Relaxed structures from a DFT study of the aqueous cleavage of the Ge-Sn bond of GeF3-SnH3 (a cluster model of GeSn) by OH⁻; 3 further explicit waters

They can include metastable forms and fragments. Learned potentials proposed many of the starting structures.

The reactants' complex (3 F, 1 Ge, 10 H, 4 O and 1 Sn atoms, charge -1, singlet), relaxed in B3LYP-D4 in a continuum of water:
19
pbc="F F F"
F -0.629 -1.36 -1.913
Ge -1.698 -0.818 -0.588
F -1.742 0.927 -0.986
F -3.257 -1.276 -1.315
Sn -1.174 -1.59 1.926
O 0.873 1.872 -2.076
O 2.106 -1.497 -0.728
O 1.906 0.959 0.164
O -0.166 1.95 1.424
H -2.229 -0.605 2.818
H 0.48 -1.274 2.096
H -1.606 -3.232 1.857
H -0.067 1.672 -1.943
H 1.284 -1.592 -1.234
H 2.062 -0.55 -0.366
H 1.308 1.542 -1.223
H 2.744 1.393 0.378
H -0.854 1.904 0.744
H 0.658 1.576 0.963

The products' complex (3 F, 1 Ge, 10 H, 4 O and 1 Sn atoms, charge -1, singlet), relaxed in B3LYP-D4 in a continuum of water:
19
pbc="F F F"
F -1.676 -0.156 1.449
Ge -1.185 1.601 0.984
F -0.836 3.351 0.59
F -2.153 2.143 2.384
Sn 1.39 0.07 -2.235
O 1.528 -1.275 1.547
O 0.54 1.299 1.277
O -2.038 1.43 -0.583
O -0.732 -2.489 0.502
H 1.874 -0.251 -3.849
H 1.108 1.747 -2.056
H 2.643 -0.424 -1.176
H 2.194 -1.226 0.843
H 0.774 0.349 1.42
H -0.638 -2.405 -0.46
H -2.378 0.526 -0.676
H -0.038 -0.806 -1.898
H 0.806 -1.826 1.16
H -1.182 -1.659 0.777

An intermediate (3 F, 1 Ge, 10 H, 4 O and 1 Sn atoms, charge -1, singlet), relaxed in B3LYP-D4 in a continuum of water:
19
pbc="F F F"
F 0.227 2.407 2.667
Ge -0.253 1.332 1.3
F 1.639 0.853 1.182
F -1.997 2.034 1.414
Sn -1.036 -1.136 1.704
O -1.44 0.737 -2.24
O -0.054 2.228 -0.27
O 2.314 -0.901 -0.708
O -0.011 -1.656 -1.957
H -1.65 -1.222 3.299
H -2.274 -1.481 0.577
H 0.281 -2.205 1.506
H -0.999 1.313 -1.58
H -0.462 -2.248 -1.336
H 0.864 2.137 -0.574
H 2.895 -0.433 -1.327
H -0.968 -0.122 -2.15
H 2.095 -0.237 -0.01
H 0.828 -1.4 -1.497

An intermediate (3 F, 1 Ge, 10 H, 4 O and 1 Sn atoms, charge -1, singlet), relaxed in B3LYP-D4 in a continuum of water:
19
pbc="F F F"
F 0.9 -4.068 0.834
Ge 0.212 -2.401 0.727
F -1.291 -3.074 0.067
F 0.416 -2.214 2.479
Sn 1.426 1.565 -1.628
O 0.412 1.3 1.936
O -0.766 -0.725 0.822
O 1.485 -1.857 -0.37
O -1.984 0.115 -1.307
H -0.265 1.949 -2.169
H 2.089 2.903 -2.623
H 1.23 2.668 -0.199
H 0.73 1.868 1.198
H -1.24 -0.403 -0.018
H -0.3 0.067 1.259
H 1.398 -0.922 -0.67
H -0.221 1.851 2.424
H -2.819 0.556 -1.084
H -1.41 0.824 -1.677

An intermediate (3 F, 1 Ge, 10 H, 4 O and 1 Sn atoms, charge -1, singlet), relaxed in B3LYP-D4 in a continuum of water:
19
pbc="F F F"
F 0.175 -3.423 1.973
Ge 0.16 -2.135 0.747
F 0.157 -3.414 -0.572
F 0.126 -0.904 2.118
Sn 1.514 1.684 -2.167
O -0.098 1.735 1.592
O -1.473 -1.553 0.231
O 1.701 -1.43 0.193
O -1.732 0.983 -0.17
H -0.307 1.482 -2.117
H 1.287 3.402 -2.683
H 1.546 2.206 -0.428
H 0.626 1.974 0.969
H -1.797 -2.081 -0.518
H -1.684 -0.032 -0.053
H 2.003 -1.878 -0.614
H 0.128 0.829 1.904
H -1.128 1.361 0.602
H -1.204 1.193 -1.007
